Relaxed structures from a DFT study of Sc(CH3NC(CH3)NCH2)(Me-amd) adsorbed on Al/Sc-terminated Al3Sc(111)

They can include metastable forms and reference structures, such as a clean host or a free molecule. Learned potentials proposed many of the starting structures, and made any amorphous part.

A slab (Al84C8H17N4Sc29), relaxed in rev-vdW-DF2 with the first 56 atoms held:
142
Lattice="15.3199 0 0 -7.66 13.2674 0 0 0 25" pbc="T T F"
Sc 0 0 6
Al 7.66 0 6
Al 2.736 0.948 6
Al 10.396 0.948 6
Sc 5.471 1.895 6
Al 13.131 1.895 6
Al 0.547 2.843 6
Al 8.207 2.843 6
Al 3.283 3.791 6
Sc 10.943 3.791 6
Al -1.641 4.738 6
Al 6.019 4.738 6
Sc 1.094 5.686 6
Al 8.754 5.686 6
Al -3.83 6.634 6
Al 3.83 6.634 6
Al -1.094 7.581 6
Sc 6.566 7.581 6
Al 1.641 8.529 6
Al 9.301 8.529 6
Sc -3.283 9.477 6
Al 4.377 9.477 6
Al -0.547 10.424 6
Al 7.113 10.424 6
Al -5.471 11.372 6
Sc 2.189 11.372 6
Al -2.736 12.32 6
Al 4.924 12.32 6
Al 6.019 0.316 8.364
Al 13.678 0.316 8.364
Al 1.094 1.264 8.364
Sc 8.754 1.264 8.364
Al 3.83 2.211 8.364
Al 11.49 2.211 8.364
Sc -1.094 3.159 8.364
Al 6.566 3.159 8.364
Al 1.641 4.107 8.364
Al 9.301 4.107 8.364
Sc 4.377 5.054 8.364
Al 12.037 5.054 8.364
Al -0.547 6.002 8.364
Al 7.113 6.002 8.364
Al 2.189 6.95 8.364
Sc 9.848 6.95 8.364
Al -2.736 7.897 8.364
Al 4.924 7.897 8.364
Sc 0 8.845 8.364
Al 7.66 8.845 8.364
Al -4.924 9.793 8.364
Al 2.736 9.793 8.364
Al -2.189 10.74 8.364
Sc 5.471 10.74 8.364
Al 0.547 11.688 8.364
Al 8.207 11.688 8.364
Sc -4.377 12.636 8.364
Al 3.283 12.636 8.364
Sc 12.062 0.647 10.693
Al 7.133 1.6 10.744
Sc 2.194 2.527 10.725
Sc 7.667 4.42 10.735
Sc -2.191 6.32 10.718
Sc 3.301 8.207 10.688
Sc 8.747 10.113 10.729
Al 4.36 0.615 10.773
Al -0.549 1.615 10.78
Al 9.846 2.516 10.769
Al 4.912 3.514 10.768
Al 12.627 3.482 10.775
Al -0.011 4.407 10.785
Al 2.765 5.36 10.78
Al 10.388 5.404 10.773
Al 5.46 6.294 10.782
Al 0.534 7.291 10.761
Al 8.238 7.262 10.783
Al -4.399 8.199 10.78
Al -1.623 9.149 10.753
Al 6.005 9.2 10.783
Al 1.103 10.107 10.753
Al -3.846 11.087 10.781
Al 3.836 11.073 10.826
Sc -1.08 12.023 10.756
Al 6.537 11.979 10.79
Al -5.983 12.947 10.787
Al 1.644 12.993 10.861
Sc 5.463 1.912 13.046
Al 1.691 8.488 13.034
Al -0.62 10.315 13.026
Sc 15.308 0.004 13.072
Sc 10.95 3.814 13.06
Sc 1.093 5.695 13.096
Sc 6.564 7.59 13.072
Sc -3.299 9.471 13.088
Al 10.469 1.015 13.17
Al 8.212 2.808 13.235
Al -1.637 4.724 13.246
Al 3.847 6.622 13.25
Al -1.1 7.566 13.239
Al 4.393 9.491 13.236
Al -2.776 12.356 13.231
Al 7.634 0.055 13.302
Al 2.729 0.942 13.267
Al 13.152 1.927 13.254
Al 0.534 2.85 13.264
Al 3.297 3.817 13.271
Al 6.005 4.752 13.267
Al 8.759 5.705 13.269
Al 11.466 6.643 13.254
Al 9.297 8.514 13.263
Al 7.081 10.438 13.261
Al -5.467 11.399 13.271
Sc 2.06 11.387 13.314
Al 4.897 12.313 13.264
C 0.686 12.559 15.186
N 1.413 11.316 15.396
Sc 0.603 9.176 15.57
H -0.343 12.471 15.593
H 8.829 0.165 15.655
H 0.04 5.396 16.046
H -3.193 9.184 15.994
H -2.692 6.665 16.324
H -2.471 10.757 16.43
C 2.193 11.069 16.497
H 1.674 5.9 16.554
N -1.188 9.141 16.743
C -2.524 9.699 16.72
N 2.372 9.782 16.702
H 3.159 12.964 16.722
C 0.604 6.001 16.788
N 0.246 7.402 16.752
C -1.009 7.818 16.95
C -2.151 6.895 17.261
C 2.72 12.179 17.355
H 4.308 9.448 17.482
H -1.804 5.948 17.69
C 3.25 9.25 17.725
H -3.02 9.648 17.706
H 0.44 5.545 17.781
H 3.112 8.163 17.77
H -2.868 7.365 17.947
H 1.898 12.637 17.928
H 3.479 11.819 18.057
H 3.038 9.661 18.726

A slab (Al84C8H17N4Sc29), relaxed in rev-vdW-DF2 with the first 56 atoms held:
142
Lattice="15.3199 0 0 -7.66 13.2674 0 0 0 25" pbc="T T F"
Sc 0 0 6
Al 7.66 0 6
Al 2.736 0.948 6
Al 10.396 0.948 6
Sc 5.471 1.895 6
Al 13.131 1.895 6
Al 0.547 2.843 6
Al 8.207 2.843 6
Al 3.283 3.791 6
Sc 10.943 3.791 6
Al -1.641 4.738 6
Al 6.019 4.738 6
Sc 1.094 5.686 6
Al 8.754 5.686 6
Al -3.83 6.634 6
Al 3.83 6.634 6
Al -1.094 7.581 6
Sc 6.566 7.581 6
Al 1.641 8.529 6
Al 9.301 8.529 6
Sc -3.283 9.477 6
Al 4.377 9.477 6
Al -0.547 10.424 6
Al 7.113 10.424 6
Al -5.471 11.372 6
Sc 2.189 11.372 6
Al -2.736 12.32 6
Al 4.924 12.32 6
Al 6.019 0.316 8.364
Al 13.678 0.316 8.364
Al 1.094 1.264 8.364
Sc 8.754 1.264 8.364
Al 3.83 2.211 8.364
Al 11.49 2.211 8.364
Sc -1.094 3.159 8.364
Al 6.566 3.159 8.364
Al 1.641 4.107 8.364
Al 9.301 4.107 8.364
Sc 4.377 5.054 8.364
Al 12.037 5.054 8.364
Al -0.547 6.002 8.364
Al 7.113 6.002 8.364
Al 2.189 6.95 8.364
Sc 9.848 6.95 8.364
Al -2.736 7.897 8.364
Al 4.924 7.897 8.364
Sc 0 8.845 8.364
Al 7.66 8.845 8.364
Al -4.924 9.793 8.364
Al 2.736 9.793 8.364
Al -2.189 10.74 8.364
Sc 5.471 10.74 8.364
Al 0.547 11.688 8.364
Al 8.207 11.688 8.364
Sc -4.377 12.636 8.364
Al 3.283 12.636 8.364
Sc 12.036 0.629 10.737
Sc 2.182 2.526 10.722
Al 10.406 5.388 10.745
Sc -2.193 6.321 10.741
Sc 3.278 8.21 10.719
Sc 8.774 10.132 10.678
Sc -1.084 12.012 10.727
Al 4.361 0.613 10.774
Al -0.559 1.608 10.778
Al 7.155 1.579 10.786
Al 9.828 2.515 10.784
Al 4.908 3.488 10.752
Al 12.62 3.466 10.782
Al -0.023 4.401 10.781
Sc 7.666 4.443 10.761
Al 2.773 5.356 10.783
Al 5.46 6.316 10.77
Al 0.534 7.293 10.779
Al 8.259 7.266 10.838
Al -4.378 8.21 10.761
Al -1.599 9.161 10.774
Al 6.03 9.161 10.774
Al 1.079 10.092 10.778
Al 3.885 11.041 10.794
Al -3.821 11.097 10.767
Al 6.545 11.984 10.768
Al -5.981 12.959 10.769
Al 1.636 12.981 10.784
Sc 5.461 1.879 13.064
Sc 10.936 3.804 13.065
Al 5.882 4.664 13.095
Sc 1.083 5.68 13.068
Al 9.375 8.61 13.13
Sc -3.256 9.491 13.054
Al 7.179 10.427 13.101
Sc 2.2 11.369 13.078
Sc -7.656 13.264 13.058
Al 3.801 6.586 13.192
Sc 6.615 7.54 13.237
Al 4.357 9.459 13.195
Al -5.435 11.408 13.221
Al 7.684 0.026 13.271
Al 2.735 0.931 13.27
Al 10.383 0.957 13.276
Al 13.137 1.911 13.278
Al 0.519 2.841 13.271
Al 8.215 2.836 13.268
Al 3.258 3.784 13.275
Al -1.64 4.718 13.266
Al 8.777 5.719 13.327
Al 11.446 6.647 13.254
Al -1.086 7.598 13.272
Al 1.617 8.528 13.261
Al -0.532 10.414 13.264
Al -2.745 12.325 13.257
Al 4.947 12.273 13.255
C 7.774 6.419 15.181
N 6.663 7.337 15.393
H 7.567 5.412 15.576
H 8.697 6.802 15.652
Sc 6.116 9.636 15.687
H 5.474 4.961 16.289
C 5.693 7.089 16.32
H 13.347 0.233 16.357
H -5.474 10.531 16.358
N 4.877 8.11 16.53
H -6.566 12.833 16.587
H 9.443 8.838 16.71
H 4.228 12.542 16.662
N 5.986 11.438 16.844
N 7.812 10.125 16.876
C 5.596 5.772 17.028
H 2.972 7.296 16.975
C 9.233 9.875 17.005
C 5.268 12.691 16.983
C 7.302 11.35 17.091
C 3.699 8.024 17.373
H 3.207 9.005 17.39
C -7.153 12.518 17.469
H 6.518 5.567 17.592
H 4.745 5.746 17.716
H 15.24 0.108 17.814
H -5.741 10.002 18.047
H 5.248 13.037 18.032
H -6.432 12.235 18.249
H 3.94 7.749 18.414

A slab (Al84C8H17N4Sc29), relaxed in rev-vdW-DF2 with the first 56 atoms held:
142
Lattice="15.3199 0 0 -7.66 13.2674 0 0 0 25" pbc="T T F"
Sc 0 0 6
Al 7.66 0 6
Al 2.736 0.948 6
Al 10.396 0.948 6
Sc 5.471 1.895 6
Al 13.131 1.895 6
Al 0.547 2.843 6
Al 8.207 2.843 6
Al 3.283 3.791 6
Sc 10.943 3.791 6
Al -1.641 4.738 6
Al 6.019 4.738 6
Sc 1.094 5.686 6
Al 8.754 5.686 6
Al -3.83 6.634 6
Al 3.83 6.634 6
Al -1.094 7.581 6
Sc 6.566 7.581 6
Al 1.641 8.529 6
Al 9.301 8.529 6
Sc -3.283 9.477 6
Al 4.377 9.477 6
Al -0.547 10.424 6
Al 7.113 10.424 6
Al -5.471 11.372 6
Sc 2.189 11.372 6
Al -2.736 12.32 6
Al 4.924 12.32 6
Al 6.019 0.316 8.364
Al 13.678 0.316 8.364
Al 1.094 1.264 8.364
Sc 8.754 1.264 8.364
Al 3.83 2.211 8.364
Al 11.49 2.211 8.364
Sc -1.094 3.159 8.364
Al 6.566 3.159 8.364
Al 1.641 4.107 8.364
Al 9.301 4.107 8.364
Sc 4.377 5.054 8.364
Al 12.037 5.054 8.364
Al -0.547 6.002 8.364
Al 7.113 6.002 8.364
Al 2.189 6.95 8.364
Sc 9.848 6.95 8.364
Al -2.736 7.897 8.364
Al 4.924 7.897 8.364
Sc 0 8.845 8.364
Al 7.66 8.845 8.364
Al -4.924 9.793 8.364
Al 2.736 9.793 8.364
Al -2.189 10.74 8.364
Sc 5.471 10.74 8.364
Al 0.547 11.688 8.364
Al 8.207 11.688 8.364
Sc -4.377 12.636 8.364
Al 3.283 12.636 8.364
Sc 12.033 0.635 10.741
Sc 2.184 2.524 10.72
Sc 7.68 4.446 10.677
Sc -2.178 6.325 10.727
Sc 3.282 8.21 10.737
Sc 8.747 10.107 10.722
Al 1.652 12.969 10.745
Al 4.365 0.629 10.769
Al -0.56 1.607 10.779
Al 7.165 1.579 10.837
Al 9.847 2.524 10.761
Al 4.935 3.474 10.774
Al 12.627 3.474 10.775
Al -0.015 4.406 10.779
Al 2.791 5.355 10.796
Al 10.405 5.411 10.768
Al 5.45 6.299 10.767
Al 0.541 7.295 10.785
Al 8.245 7.273 10.769
Al -4.393 8.194 10.774
Al -1.599 9.159 10.786
Al 6.006 9.189 10.778
Al 1.074 10.096 10.784
Al 3.866 11.047 10.782
Al -3.847 11.069 10.752
Sc -1.089 12.024 10.761
Al 6.543 11.982 10.781
Al -5.981 12.938 10.783
Al 8.279 2.923 13.131
Sc 10.969 3.805 13.054
Al 6.084 4.74 13.097
Sc 1.106 5.682 13.079
Sc 6.57 7.577 13.059
Sc -3.293 9.46 13.063
Sc 2.182 11.385 13.065
Al -2.873 12.244 13.092
Sc 7.648 13.261 13.068
Al 2.707 0.899 13.191
Sc 5.521 1.852 13.235
Al 3.265 3.774 13.201
Al 8.79 5.721 13.222
Al 7.682 0.032 13.326
Al 10.351 0.96 13.254
Al 13.14 1.912 13.272
Al 0.523 2.842 13.262
Al -1.627 4.727 13.265
Al 3.852 6.587 13.256
Al 11.48 6.639 13.257
Al -1.07 7.607 13.271
Al 1.629 8.538 13.276
Al 9.3 8.512 13.269
Al 4.383 9.492 13.277
Al -0.54 10.416 13.267
Al 7.084 10.422 13.271
Al -5.496 11.365 13.275
Al 4.926 12.299 13.266
C 6.67 0.719 15.178
N 5.567 1.647 15.39
H -1.208 12.979 15.569
H 7.594 1.091 15.656
Sc 5.053 3.947 15.69
C 4.591 1.407 16.313
H -3.314 12.549 16.269
H 8.809 4.743 16.361
H 4.718 7.817 16.36
N 3.788 2.438 16.526
H 7.783 7.067 16.595
H 8.36 3.06 16.704
H 3.241 6.895 16.682
N 4.973 5.749 16.85
N 6.765 4.39 16.875
C 4.473 0.087 17.013
H 1.867 1.653 16.951
C 8.178 4.101 17.005
C 4.287 7.019 16.993
C 6.287 5.627 17.094
C 2.604 2.363 17.362
H 2.13 3.353 17.386
C 7.182 6.771 17.475
H -2.271 13.135 17.582
H 3.618 0.067 17.695
H 6.616 7.646 17.814
H 8.526 4.213 18.048
H 4.286 7.369 18.041
H 7.889 6.47 18.26
H 2.835 2.073 18.401

A slab (Al84C8H17N4Sc29), relaxed in rev-vdW-DF2 with the first 56 atoms held:
142
Lattice="15.3199 0 0 -7.66 13.2674 0 0 0 25" pbc="T T F"
Sc 0 0 6
Al 7.66 0 6
Al 2.736 0.948 6
Al 10.396 0.948 6
Sc 5.471 1.895 6
Al 13.131 1.895 6
Al 0.547 2.843 6
Al 8.207 2.843 6
Al 3.283 3.791 6
Sc 10.943 3.791 6
Al -1.641 4.738 6
Al 6.019 4.738 6
Sc 1.094 5.686 6
Al 8.754 5.686 6
Al -3.83 6.634 6
Al 3.83 6.634 6
Al -1.094 7.581 6
Sc 6.566 7.581 6
Al 1.641 8.529 6
Al 9.301 8.529 6
Sc -3.283 9.477 6
Al 4.377 9.477 6
Al -0.547 10.424 6
Al 7.113 10.424 6
Al -5.471 11.372 6
Sc 2.189 11.372 6
Al -2.736 12.32 6
Al 4.924 12.32 6
Al 6.019 0.316 8.364
Al 13.678 0.316 8.364
Al 1.094 1.264 8.364
Sc 8.754 1.264 8.364
Al 3.83 2.211 8.364
Al 11.49 2.211 8.364
Sc -1.094 3.159 8.364
Al 6.566 3.159 8.364
Al 1.641 4.107 8.364
Al 9.301 4.107 8.364
Sc 4.377 5.054 8.364
Al 12.037 5.054 8.364
Al -0.547 6.002 8.364
Al 7.113 6.002 8.364
Al 2.189 6.95 8.364
Sc 9.848 6.95 8.364
Al -2.736 7.897 8.364
Al 4.924 7.897 8.364
Sc 0 8.845 8.364
Al 7.66 8.845 8.364
Al -4.924 9.793 8.364
Al 2.736 9.793 8.364
Al -2.189 10.74 8.364
Sc 5.471 10.74 8.364
Al 0.547 11.688 8.364
Al 8.207 11.688 8.364
Sc -4.377 12.636 8.364
Al 3.283 12.636 8.364
Sc 12.042 0.631 10.719
Sc 2.168 2.544 10.694
Sc 7.662 4.444 10.689
Sc -2.186 6.324 10.726
Sc 3.289 8.205 10.728
Sc 8.758 10.116 10.736
Al -3.852 11.06 10.74
Al 1.651 12.968 10.748
Al -0.567 1.61 10.773
Al 7.116 1.59 10.754
Al 9.836 2.504 10.764
Al 4.915 3.469 10.824
Al 12.613 3.476 10.786
Al -0.026 4.403 10.784
Al 2.78 5.36 10.79
Al 10.397 5.398 10.776
Al 5.449 6.287 10.786
Al 0.541 7.294 10.783
Al 8.24 7.269 10.781
Al -4.402 8.181 10.771
Al -1.609 9.156 10.772
Al 6.013 9.185 10.778
Al 1.078 10.079 10.784
Al 3.862 11.047 10.781
Sc -1.115 12.008 10.755
Al 6.544 11.981 10.777
Al -5.999 12.956 10.771
Al 4.345 0.617 10.863
Al 8.225 2.914 13.038
Sc -3.285 9.463 13.043
Al 0.142 13.264 13.022
Sc 10.944 3.789 13.092
Sc 1.106 5.676 13.073
Sc 6.567 7.578 13.071
Sc 2.21 11.364 13.092
Sc 7.645 13.265 13.062
Al 2.654 0.979 13.174
Al 10.423 0.958 13.237
Al 6.011 4.747 13.243
Al 8.764 5.713 13.25
Al -0.551 10.373 13.225
Al -5.436 11.402 13.238
Sc 5.533 1.78 13.316
Al 13.149 1.915 13.251
Al 0.52 2.851 13.256
Al 3.31 3.774 13.269
Al -1.634 4.726 13.267
Al 3.842 6.602 13.261
Al 11.472 6.637 13.27
Al -1.077 7.584 13.269
Al 1.629 8.525 13.27
Al 9.307 8.51 13.263
Al 4.399 9.486 13.263
Al 7.104 10.425 13.267
Al -2.761 12.274 13.295
Al 4.935 12.297 13.251
C -2.44 13.256 15.181
N 5.924 1.245 15.396
Sc 8.184 1.621 15.569
H -1.839 12.411 15.579
H -3.434 13.227 15.657
H 2.454 11.611 15.961
H 11.727 3.051 16.06
H 12.012 0.027 16.306
H 0.728 11.427 16.386
C 5.752 2.026 16.51
H 10.466 4.197 16.588
N 9.125 0.083 16.725
N 6.773 2.827 16.721
C 1.664 11.917 16.686
H 3.63 1.862 16.754
N 9.895 2.2 16.758
C 10.922 3.22 16.806
C 10.173 0.906 16.94
C 11.548 0.384 17.245
C 4.536 1.905 17.378
H 6.083 4.644 17.555
H 12.196 1.159 17.668
H 1.956 11.503 17.668
H 11.401 3.295 17.799
C 6.798 3.83 17.767
H 7.804 4.266 17.807
H 3.845 12.797 17.933
H 4.58 0.973 17.964
H 4.452 2.75 18.071
H 6.57 3.414 18.763
